Relaxed structures: P63/mmc WSe2(0001) on R-3m B(10-11)

7 cells of WSe2(0001) on 3 of B(10-11), with [41-50] along [2-31-1]; the film is strained by +0.9% and −2.9% in the plane and +0.9% along its normal. The learned potential PET-MAD placed the film on the substrate, for up to three pairs of terminations. DFT then relaxed up to 6 Å on each side of the interface, with the rest of the substrate held and the rest of the film rigid, and the same atoms of each slab alone.

The interface (144 B, 56 Se and 28 W atoms), relaxed in r2SCAN+rVV10:
228
Lattice="-7.344 -4.4025 0 7.344 -4.4025 0 0 0 53.76" pbc="T T F"
B -2.446 -6.132 6.909
B 2.45 -6.132 6.909
B -4.895 -3.325 6.861
B 0.001 -3.325 6.861
B 4.897 -3.325 6.861
B 0.002 -1.73 6.909
B -0.899 -6.924 7.298
B 0.896 -6.925 7.297
B -3.347 -2.522 7.298
B -1.552 -2.523 7.297
B 1.549 -2.522 7.298
B 3.344 -2.523 7.297
B -3.322 -5.492 8.223
B -1.572 -5.492 8.224
B 1.574 -5.492 8.223
B 3.324 -5.492 8.224
B -5.786 -3.996 8.156
B -4.008 -3.996 8.158
B -0.89 -3.996 8.156
B 0.888 -3.996 8.158
B 4.006 -3.996 8.156
B 5.784 -3.996 8.158
B -0.874 -1.09 8.223
B 0.876 -1.09 8.224
B -1.005 -6.967 9.089
B 1.007 -6.967 9.088
B -3.453 -2.564 9.089
B -1.441 -2.565 9.088
B 1.443 -2.564 9.089
B 3.455 -2.565 9.088
B -4.896 -3.492 9.573
B 0 -3.492 9.573
B 4.896 -3.492 9.573
B -2.448 -6.112 9.659
B 2.448 -6.112 9.659
B 0 -1.71 9.659
B 0.001 -6.441 10.695
B -2.447 -2.038 10.695
B 2.449 -2.038 10.695
B -4.896 -4.636 10.789
B 0 -4.636 10.789
B 4.896 -4.636 10.789
B -3.453 -5.583 11.272
B -1.443 -5.583 11.272
B 1.443 -5.583 11.272
B 3.453 -5.583 11.272
B -1.005 -1.181 11.272
B 1.005 -1.181 11.272
B -0.871 -7.053 12.119
B 0.871 -7.053 12.119
B -3.319 -2.65 12.119
B -1.577 -2.65 12.119
B 1.577 -2.65 12.119
B 3.319 -2.65 12.119
B -5.767 -4.156 12.199
B -4.025 -4.156 12.199
B -0.871 -4.156 12.199
B 0.871 -4.156 12.199
B 4.025 -4.156 12.199
B 5.767 -4.156 12.199
B -3.453 -5.625 13.046
B -1.443 -5.625 13.046
B 1.443 -5.625 13.046
B 3.453 -5.625 13.046
B -1.005 -1.223 13.046
B 1.005 -1.223 13.046
B 0 -6.568 13.547
B -2.448 -2.166 13.547
B 2.448 -2.166 13.547
B -4.896 -4.781 13.639
B 0 -4.781 13.639
B 4.896 -4.781 13.639
B -2.448 -5.066 14.694
B 2.448 -5.066 14.694
B 0 -0.664 14.694
B 0 -7.682 14.785
B -2.448 -3.279 14.785
B 2.448 -3.279 14.785
B -5.901 -4.222 15.287
B -3.891 -4.222 15.287
B -1.005 -4.222 15.287
B 1.005 -4.222 15.287
B 3.891 -4.222 15.287
B 5.901 -4.222 15.287
B -3.319 -5.691 16.134
B -1.577 -5.691 16.134
B 1.577 -5.691 16.134
B 3.319 -5.691 16.134
B -0.871 -1.289 16.134
B 0.871 -1.289 16.134
B -0.871 -7.197 16.214
B 0.871 -7.197 16.214
B -3.319 -2.795 16.214
B -1.577 -2.795 16.214
B 1.577 -2.795 16.214
B 3.319 -2.795 16.214
B -5.901 -4.264 17.061
B -3.891 -4.264 17.061
B -1.005 -4.264 17.061
B 1.005 -4.264 17.061
B 3.891 -4.264 17.061
B 5.901 -4.264 17.061
B 0.003 -0.808 17.548
B -2.446 -5.2 17.569
B 2.443 -5.203 17.56
B 0.001 -7.826 17.655
B -2.445 -3.412 17.654
B 2.444 -3.417 17.656
B -4.883 -3.71 18.701
B -0.008 -3.72 18.738
B 4.886 -3.701 18.68
B -2.44 -6.304 18.826
B 2.431 -6.314 18.799
B 0.004 -1.927 18.77
B -1.014 -7.272 19.268
B 1.016 -7.279 19.268
B -1.438 -2.86 19.275
B 1.428 -2.875 19.286
B -3.466 -2.848 19.273
B 3.461 -2.85 19.281
B -5.737 -4.331 20.145
B 4.003 -4.327 20.122
B 5.748 -4.34 20.096
B 1.536 -5.84 20.237
B 3.295 -5.828 20.222
B -3.994 -4.316 20.172
B -0.888 -4.302 20.237
B 0.854 -4.313 20.235
B -0.877 -1.414 20.161
B 0.889 -1.419 20.179
B -3.309 -5.837 20.276
B -1.55 -5.85 20.28
B -0.897 -7.374 21.025
B 0.907 -7.347 21.03
B -3.355 -2.854 21.036
B 3.347 -2.913 21.048
B -1.56 -2.821 21.037
B 1.544 -2.86 21.059
B 4.873 -3.81 21.465
B -4.851 -3.712 21.516
B 0.006 -1.932 21.549
B 2.387 -6.476 21.607
B -0.049 -3.593 21.603
B -2.384 -6.57 21.651
Se 4.562 -5.326 23.6
Se 0.331 -0.537 23.556
Se 1.523 -6.044 23.675
Se -3.915 -4.211 23.694
Se -1.804 -6.572 23.769
Se -0.616 -3.677 23.785
Se 2.461 -2.919 23.848
W 5.967 -4.13 25.331
W -2.471 -2.907 25.347
W 2.817 -4.817 25.426
W -5.604 -3.514 25.385
W 0.684 -2.282 25.422
W -3.531 -6.005 25.469
W -0.29 -5.488 25.465
Se 4.621 -5.436 27.03
Se -1.747 -6.715 27.099
Se 1.457 -6.09 27.133
Se -3.852 -4.113 27.088
Se -0.724 -3.569 27.068
Se 2.437 -2.925 27.129
Se 0.345 -0.385 27.055
Se -3.526 -6.041 30.331
Se -0.379 -5.412 30.331
Se 2.768 -4.783 30.331
Se 5.916 -4.154 30.331
Se -5.625 -3.526 30.331
Se -2.477 -2.897 30.331
Se 0.67 -2.268 30.331
W -1.77 -6.681 32.009
W 1.378 -6.052 32.009
W 4.525 -5.423 32.009
W -3.868 -4.165 32.009
W -0.721 -3.536 32.009
W 2.427 -2.907 32.009
W 0.328 -0.392 32.009
Se -3.526 -6.042 33.688
Se -0.379 -5.413 33.688
Se 2.769 -4.784 33.688
Se 5.916 -4.155 33.688
Se -5.624 -3.526 33.688
Se -2.477 -2.897 33.688
Se 0.67 -2.268 33.688
Se -1.772 -6.676 36.935
Se 1.376 -6.047 36.935
Se 4.523 -5.418 36.935
Se -3.87 -4.16 36.935
Se -0.723 -3.531 36.935
Se 2.425 -2.902 36.935
Se 0.326 -0.387 36.935
W -3.529 -6.036 38.614
W -0.381 -5.407 38.614
W 2.766 -4.778 38.614
W 5.913 -4.149 38.614
W -5.627 -3.52 38.614
W -2.48 -2.892 38.614
W 0.668 -2.263 38.614
Se -1.772 -6.676 40.292
Se 1.375 -6.047 40.292
Se 4.523 -5.418 40.292
Se -3.87 -4.16 40.292
Se -0.723 -3.531 40.292
Se 2.425 -2.902 40.292
Se 0.326 -0.387 40.292
Se -3.519 -6.029 43.608
Se -0.371 -5.4 43.608
Se 2.776 -4.771 43.608
Se 5.924 -4.143 43.608
Se -5.617 -3.514 43.608
Se -2.469 -2.885 43.608
Se 0.678 -2.256 43.608
W -1.761 -6.67 45.281
W 1.386 -6.042 45.281
W 4.533 -5.413 45.281
W -3.86 -4.155 45.281
W -0.712 -3.526 45.281
W 2.435 -2.897 45.281
W 0.337 -0.381 45.281
Se -3.514 -6.032 46.957
Se -0.367 -5.403 46.957
Se 2.78 -4.774 46.957
Se 5.928 -4.145 46.957
Se -5.613 -3.516 46.957
Se -2.465 -2.887 46.957
Se 0.682 -2.258 46.957

The strained slab of P63/mmc WSe2(0001) alone (56 Se and 28 W atoms), relaxed in r2SCAN+rVV10:
84
Lattice="-7.344 -4.4025 0 7.344 -4.4025 0 0 0 38.4" pbc="T T F"
Se -1.769 -6.695 7.566
Se 1.378 -6.066 7.566
Se 4.526 -5.437 7.566
Se -3.867 -4.179 7.566
Se -0.72 -3.55 7.566
Se 2.427 -2.921 7.566
Se 0.329 -0.406 7.566
W -3.524 -6.055 9.242
W -0.377 -5.426 9.242
W 2.771 -4.797 9.242
W 5.918 -4.168 9.242
W -5.622 -3.539 9.242
W -2.475 -2.91 9.242
W 0.672 -2.281 9.242
Se -1.769 -6.695 10.921
Se 1.379 -6.066 10.921
Se 4.526 -5.437 10.921
Se -3.867 -4.179 10.921
Se -0.719 -3.55 10.921
Se 2.428 -2.921 10.921
Se 0.33 -0.405 10.921
Se -3.523 -6.023 14.223
Se -0.375 -5.394 14.223
Se 2.772 -4.765 14.223
Se 5.92 -4.136 14.223
Se -5.621 -3.507 14.223
Se -2.474 -2.878 14.223
Se 0.674 -2.249 14.223
W -1.766 -6.662 15.901
W 1.381 -6.034 15.901
W 4.529 -5.405 15.901
W -3.865 -4.147 15.901
W -0.717 -3.518 15.901
W 2.43 -2.889 15.901
W 0.332 -0.373 15.901
Se -3.522 -6.023 17.58
Se -0.375 -5.394 17.58
Se 2.772 -4.766 17.58
Se 5.92 -4.136 17.58
Se -5.621 -3.508 17.58
Se -2.473 -2.879 17.58
Se 0.674 -2.25 17.58
Se -1.768 -6.658 20.827
Se 1.379 -6.029 20.827
Se 4.527 -5.4 20.827
Se -3.866 -4.142 20.827
Se -0.719 -3.513 20.827
Se 2.428 -2.884 20.827
Se 0.33 -0.368 20.827
W -3.525 -6.018 22.506
W -0.378 -5.389 22.506
W 2.77 -4.76 22.506
W 5.917 -4.131 22.506
W -5.623 -3.502 22.506
W -2.476 -2.873 22.506
W 0.671 -2.244 22.506
Se -1.769 -6.658 24.184
Se 1.379 -6.029 24.184
Se 4.526 -5.4 24.184
Se -3.867 -4.142 24.184
Se -0.719 -3.513 24.184
Se 2.428 -2.884 24.184
Se 0.33 -0.368 24.184
Se -3.515 -6.011 27.5
Se -0.368 -5.382 27.5
Se 2.78 -4.753 27.5
Se 5.927 -4.124 27.5
Se -5.613 -3.495 27.5
Se -2.466 -2.866 27.5
Se 0.682 -2.237 27.5
W -1.758 -6.652 29.173
W 1.39 -6.023 29.173
W 4.537 -5.394 29.173
W -3.856 -4.136 29.173
W -0.709 -3.507 29.173
W 2.439 -2.878 29.173
W 0.34 -0.363 29.173
Se -3.511 -6.013 30.849
Se -0.363 -5.384 30.849
Se 2.784 -4.755 30.849
Se 5.931 -4.126 30.849
Se -5.609 -3.498 30.849
Se -2.462 -2.869 30.849
Se 0.686 -2.24 30.849
